Relaxed structures: R3m BaTiO3(11-20) on P42/mnm SnO2(110)

3 cells of BaTiO3(11-20) on 3 of SnO2(110), with [0001] along [1-10]; the film is strained by −1.8% and −3.2% in the plane and +1.5% along its normal. The learned potential PET-MAD placed the film on the substrate, for up to three pairs of terminations. DFT then relaxed up to 6 Å on each side of the interface, with the rest of the substrate held and the rest of the film rigid, and the same atoms of each slab alone.

The interface (21 Ba, 135 O, 36 Sn and 21 Ti atoms), relaxed in r2SCAN+rVV10:
213
Lattice="0 6.7203 0 -9.6145 0 0 0 0 53.76" pbc="T T F"
O -6.411 0 6.879
O -3.206 0 6.879
O -0.001 0 6.879
O -8.013 4.6 8.05
O -4.808 4.6 8.05
O -1.603 4.6 8.05
Sn -8.012 6.716 8.044
Sn -4.808 6.716 8.044
Sn -1.603 6.716 8.044
O -8.012 2.111 8.052
O -4.807 2.111 8.052
O -1.602 2.111 8.052
Sn -6.411 3.356 8.315
Sn -3.206 3.356 8.315
Sn -0.001 3.356 8.315
O -9.613 6.716 9.492
O -6.408 6.716 9.492
O -3.203 6.716 9.492
O -6.41 3.359 10.308
O -3.205 3.359 10.308
O -0.001 3.359 10.308
Sn -6.41 6.718 11.538
Sn -3.205 6.718 11.538
Sn 0 6.718 11.538
O -8.012 1.313 11.585
O -4.807 1.313 11.585
O -1.602 1.313 11.585
Sn -8.012 3.358 11.628
Sn -4.808 3.358 11.628
Sn -1.603 3.358 11.628
O -8.012 5.403 11.586
O -4.807 5.403 11.586
O -1.603 5.403 11.586
O -6.41 3.36 12.884
O -3.205 3.36 12.884
O 0 3.36 12.884
O -6.41 0 13.632
O -3.205 0 13.632
O 0 0 13.632
Sn -8.012 0 14.938
Sn -4.807 0 14.938
Sn -1.602 0 14.938
O -8.012 2.054 14.938
O -4.807 2.054 14.938
O -1.602 2.054 14.938
Sn -6.41 3.36 14.938
Sn -3.205 3.36 14.938
Sn 0 3.36 14.938
O -8.012 4.666 14.938
O -4.807 4.666 14.938
O -1.602 4.666 14.938
O -6.41 0 16.244
O -3.205 0 16.244
O 0 0 16.244
O -6.41 3.36 16.992
O -3.205 3.36 16.992
O 0 3.36 16.992
Sn -6.41 0 18.299
Sn -3.205 0 18.299
Sn 0 0 18.299
O -8.012 1.306 18.299
O -4.807 1.306 18.299
O -1.602 1.306 18.299
Sn -8.012 3.36 18.299
Sn -4.807 3.36 18.299
Sn -1.602 3.36 18.299
O -8.012 5.414 18.299
O -4.807 5.414 18.299
O -1.602 5.414 18.299
O -6.41 3.36 19.605
O -3.205 3.36 19.605
O 0 3.36 19.605
O -6.41 0 20.353
O -3.205 0 20.353
O 0 0 20.353
Sn -0.001 3.361 21.648
O -8.009 4.659 21.639
O -4.802 4.66 21.64
Sn -8.032 6.714 21.624
Sn -4.785 6.714 21.621
O -4.819 2.048 21.661
O -1.602 2.049 21.653
O -8.005 2.05 21.683
Sn -6.405 3.364 21.68
Sn -3.212 3.35 21.673
O -1.614 4.665 21.662
Sn -1.602 6.718 21.694
O -6.409 6.66 22.857
O -3.209 0.019 22.99
O -9.604 6.678 22.999
O -3.244 3.339 23.726
O -0.007 3.397 23.671
O -6.395 3.433 23.766
Sn -6.386 6.603 24.813
O -4.928 1.291 24.933
O -4.753 5.405 24.946
O -7.919 1.251 24.952
O -1.563 1.33 25.01
Sn -8.033 3.322 25.019
Sn -1.625 3.399 24.995
Sn -9.589 0.011 25.092
Sn -3.215 0.122 25.074
O -7.966 5.393 25.061
Sn -4.828 3.339 25.152
O -1.647 5.484 25.242
O -0.026 3.422 26.231
O -3.17 3.301 26.357
O -6.547 3.141 26.471
O -9.216 0.209 27.066
O -3.594 0.512 27.052
O -5.652 5.411 27.391
Ba -6.59 0.764 28.276
Ti -6.394 4.14 28.296
Ba -3.241 4.987 28.406
O -4.849 2.763 28.523
O -8.084 4.886 28.502
Ti -3.381 1.537 28.56
Ba -0.062 2.689 28.574
O -1.624 0.486 28.717
Ti -0.044 6.175 28.688
O -4.146 0.487 29.836
O -0.863 4.901 29.849
O -8.796 0.453 29.925
O -2.445 2.746 29.859
O -7.334 2.665 29.985
O -5.684 4.964 29.996
Ba -4.905 2.72 31.318
O -3.25 4.984 31.324
Ti -4.976 6.026 31.345
O -6.454 0.485 31.399
Ba -1.694 0.476 31.41
Ti -8.07 1.653 31.381
O -0.073 2.705 31.384
Ti -1.745 3.808 31.352
Ba -8.089 4.956 31.36
O -2.475 2.747 32.736
O -8.876 0.477 32.79
O -4.046 0.505 32.804
O -7.27 2.733 32.81
O -5.652 4.97 32.778
O -0.865 4.965 32.787
Ba -6.505 0.47 34.219
O -1.635 0.507 34.222
Ti -3.356 1.548 34.217
O -4.839 2.747 34.222
Ba -0.096 2.71 34.219
Ti -6.561 3.788 34.217
O -8.044 4.987 34.222
Ba -3.3 4.95 34.219
Ti -0.151 6.028 34.217
O -4.049 0.514 35.625
O -7.254 2.754 35.625
O -0.844 4.994 35.625
O -8.858 0.515 35.688
O -2.448 2.755 35.688
O -5.653 4.995 35.688
O -6.442 0.507 37.092
Ba -1.698 0.47 37.089
Ti -8.164 1.548 37.087
Ba -4.903 2.71 37.089
O -0.032 2.747 37.092
Ti -1.754 3.788 37.087
Ba -8.108 4.95 37.089
O -3.237 4.987 37.092
Ti -4.959 6.028 37.087
O -8.856 0.514 38.495
O -2.447 2.754 38.495
O -5.652 4.994 38.495
O -4.051 0.515 38.558
O -7.256 2.755 38.558
O -0.846 4.995 38.558
Ba -6.505 0.47 39.959
O -1.635 0.507 39.962
Ti -3.356 1.548 39.957
O -4.839 2.747 39.962
Ba -0.096 2.71 39.959
Ti -6.561 3.788 39.957
O -8.044 4.987 39.962
Ba -3.3 4.95 39.959
Ti -0.151 6.028 39.957
O -8.858 0.515 41.428
O -4.049 0.514 41.365
O -7.254 2.754 41.365
O -2.448 2.755 41.428
O -5.653 4.995 41.428
O -0.844 4.994 41.365
O -6.453 0.504 42.825
Ba -1.668 0.513 42.794
Ti -8.087 1.669 42.831
O -0.044 2.744 42.825
Ba -4.873 2.753 42.794
Ti -1.677 3.909 42.831
Ba -8.078 4.994 42.794
O -3.249 4.984 42.825
Ti -4.882 6.149 42.831
O -8.891 0.477 44.203
O -2.481 2.717 44.203
O -5.686 4.957 44.203
O -4.123 0.418 44.294
O -7.328 2.658 44.294
O -0.919 4.898 44.294
Ti -3.155 1.782 45.602
Ti -6.36 4.022 45.602
Ti -9.565 6.262 45.602
O -1.742 0.383 45.714
O -4.947 2.623 45.714
O -8.152 4.864 45.714
Ba -6.48 0.513 45.84
Ba -0.07 2.753 45.84
Ba -3.275 4.993 45.84
O -8.877 0.512 46.885
O -2.467 2.752 46.885
O -5.672 4.992 46.885

The strained slab of R3m BaTiO3(11-20) alone (21 Ba, 63 O and 21 Ti atoms), relaxed in r2SCAN+rVV10:
105
Lattice="0 6.7203 0 -9.6145 0 0 0 0 33.6" pbc="T T F"
O -8.884 0.476 7.018
O -2.474 2.716 7.018
O -5.679 4.956 7.018
Ba -6.494 0.463 8.073
Ba -0.084 2.703 8.073
Ba -3.289 4.944 8.073
O -1.762 0.336 8.183
O -4.966 2.576 8.182
O -8.171 4.816 8.183
Ti -3.165 1.732 8.282
Ti -6.369 3.972 8.282
Ti -9.574 6.212 8.282
O -4.144 0.367 9.598
O -7.349 2.607 9.599
O -0.94 4.846 9.598
O -8.913 0.422 9.697
O -2.503 2.662 9.697
O -5.707 4.902 9.696
O -6.479 0.447 11.065
Ba -1.682 0.464 11.085
Ti -8.091 1.624 11.066
Ba -4.887 2.704 11.085
O -0.069 2.688 11.065
Ti -1.681 3.864 11.066
Ba -8.092 4.944 11.085
O -3.274 4.928 11.065
Ti -4.886 6.105 11.066
O -8.874 0.464 12.496
O -4.068 0.468 12.493
O -7.273 2.708 12.493
O -2.465 2.704 12.496
O -5.67 4.944 12.496
O -0.863 4.949 12.493
Ba -6.495 0.463 13.924
O -1.625 0.5 13.927
Ti -3.346 1.541 13.922
O -4.829 2.74 13.927
Ba -0.085 2.704 13.924
Ti -6.551 3.781 13.922
Ba -3.29 4.944 13.924
O -8.034 4.98 13.927
Ti -0.141 6.021 13.922
O -4.039 0.507 15.33
O -7.244 2.747 15.33
O -0.834 4.987 15.33
O -8.848 0.508 15.393
O -2.438 2.748 15.393
O -5.643 4.989 15.393
O -6.432 0.5 16.797
Ba -1.688 0.463 16.794
Ti -8.153 1.541 16.792
Ba -4.893 2.704 16.794
O -0.022 2.74 16.797
Ti -1.744 3.781 16.792
Ba -8.098 4.944 16.794
O -3.227 4.98 16.797
Ti -4.949 6.021 16.792
O -8.846 0.507 18.2
O -2.437 2.747 18.2
O -5.641 4.987 18.2
O -4.041 0.508 18.263
O -7.246 2.748 18.263
O -0.836 4.989 18.263
Ba -6.495 0.463 19.663
O -1.625 0.5 19.667
Ti -3.346 1.541 19.662
O -4.829 2.74 19.667
Ba -0.085 2.704 19.663
Ti -6.551 3.781 19.662
Ba -3.29 4.944 19.663
O -8.034 4.98 19.667
Ti -0.141 6.021 19.662
O -8.848 0.508 21.133
O -4.039 0.507 21.07
O -7.244 2.747 21.07
O -2.438 2.748 21.133
O -5.643 4.989 21.133
O -0.834 4.987 21.07
O -6.443 0.497 22.529
Ba -1.658 0.507 22.498
Ti -8.077 1.662 22.536
Ba -4.863 2.747 22.498
O -0.034 2.737 22.529
Ti -1.667 3.902 22.536
Ba -8.068 4.987 22.498
O -3.239 4.977 22.529
Ti -4.872 6.142 22.536
O -8.881 0.47 23.908
O -2.471 2.71 23.908
O -5.676 4.95 23.908
O -4.113 0.411 23.999
O -7.318 2.651 23.999
O -0.908 4.891 23.999
Ti -3.145 1.775 25.307
Ti -6.35 4.015 25.307
Ti -9.555 6.255 25.307
O -1.732 0.377 25.419
O -4.937 2.617 25.419
O -8.142 4.857 25.419
Ba -6.47 0.506 25.545
Ba -0.06 2.746 25.545
Ba -3.265 4.986 25.545
O -8.867 0.505 26.59
O -2.457 2.745 26.59
O -5.662 4.986 26.59
